Relaxed crystal structures

CsGa(SeO3)2 (R-3m), relaxed in r2SCAN:
{"group": "R-3m", "cell": {"a": 5.418, "c": 19.756}, "sites": [["Ga", "3a", 0, 0, 0], ["Cs", "3b", 0, 0, 0.5], ["Se", "6c", 0, 0, 0.3112], ["O", "18h", 0.1707, 0.8293, 0.9389]]}

KTl2GaF6 (Fm-3m), relaxed in r2SCAN:
{"group": "Fm-3m", "cell": {"a": 8.781}, "sites": [["Ga", "4a", 0, 0, 0], ["K", "4b", 0.5, 0.5, 0.5], ["Tl", "8c", 0.25, 0.25, 0.25], ["F", "24e", 0.2157, 0, 0]]}

NaTl2GaF6 (Fm-3m), relaxed in r2SCAN:
{"group": "Fm-3m", "cell": {"a": 8.404}, "sites": [["Ga", "4a", 0, 0, 0], ["Na", "4b", 0.5, 0.5, 0.5], ["Tl", "8c", 0.25, 0.25, 0.25], ["F", "24e", 0.2267, 0, 0]]}

MgGaCl3 (Pnma), relaxed in r2SCAN:
{"group": "Pnma", "cell": {"a": 9.132, "b": 3.691, "c": 14.521}, "sites": [["Mg", "4c", 0.1582, 0.25, 0.052], ["Ga", "4c", 0.5155, 0.25, 0.8294], ["Cl", "4c", 0.2734, 0.25, 0.2054], ["Cl", "4c", 0.1781, 0.25, 0.5006], ["Cl", "4c", 0.0192, 0.25, 0.9011]]}

LiTl2GaF6 (R-3m), relaxed in r2SCAN:
{"group": "R-3m", "cell": {"a": 5.866, "c": 28.474}, "sites": [["Tl", "6c", 0, 0, 0.1275], ["Tl", "6c", 0, 0, 0.2815], ["Li", "6c", 0, 0, 0.4019], ["Ga", "3a", 0, 0, 0], ["Ga", "3b", 0, 0, 0.5], ["F", "18h", 0.1474, 0.8526, 0.4593], ["F", "18h", 0.1782, 0.8218, 0.6286]]}

Tl2AgGaF6 (Fm-3m), relaxed in r2SCAN:
{"group": "Fm-3m", "cell": {"a": 8.601}, "sites": [["Ga", "4a", 0, 0, 0], ["Ag", "4b", 0.5, 0.5, 0.5], ["Tl", "8c", 0.25, 0.25, 0.25], ["F", "24e", 0.2204, 0, 0]]}

AgGa(SeO3)2 (P-3m1), relaxed in r2SCAN:
{"group": "P-3m1", "cell": {"a": 5.408, "c": 6.283}, "sites": [["Ga", "1a", 0, 0, 0], ["Ag", "1b", 0, 0, 0.5], ["Se", "2d", "1/3", "2/3", 0.9269], ["O", "6i", 0.1691, 0.8309, 0.8064]]}

NaTl2GaF6 (R-3m), relaxed in r2SCAN:
{"group": "R-3m", "cell": {"a": 5.996, "c": 29.777}, "sites": [["Tl", "6c", 0, 0, 0.1287], ["Tl", "6c", 0, 0, 0.2816], ["Na", "6c", 0, 0, 0.4038], ["Ga", "3a", 0, 0, 0], ["Ga", "3b", 0, 0, 0.5], ["F", "18h", 0.148, 0.852, 0.4624], ["F", "18h", 0.1844, 0.8156, 0.6299]]}

NaTl2GaF6 (P21), relaxed in r2SCAN:
{"group": "P2_1", "cell": {"a": 5.917, "b": 6.07, "c": 8.919, "beta": 92.94}, "sites": [["Ga", "2a", 0.7248, 0, 0.7913], ["Tl", "2a", 0.7125, 0.0085, 0.2543], ["Na", "2a", 0.2078, 0.9556, -0.003], ["Tl", "2a", 0.2109, 0.0416, 0.5111], ["F", "2a", 0.8376, 0.074, 0.9915], ["F", "2a", 0.6222, 0.9317, 0.5895], ["F", "2a", 0.4364, 0.1159, 0.827], ["F", "2a", 0.0113, 0.877, 0.7579], ["F", "2a", 0.8226, 0.2849, 0.7359], ["F", "2a", 0.6252, 0.7229, 0.8591]]}
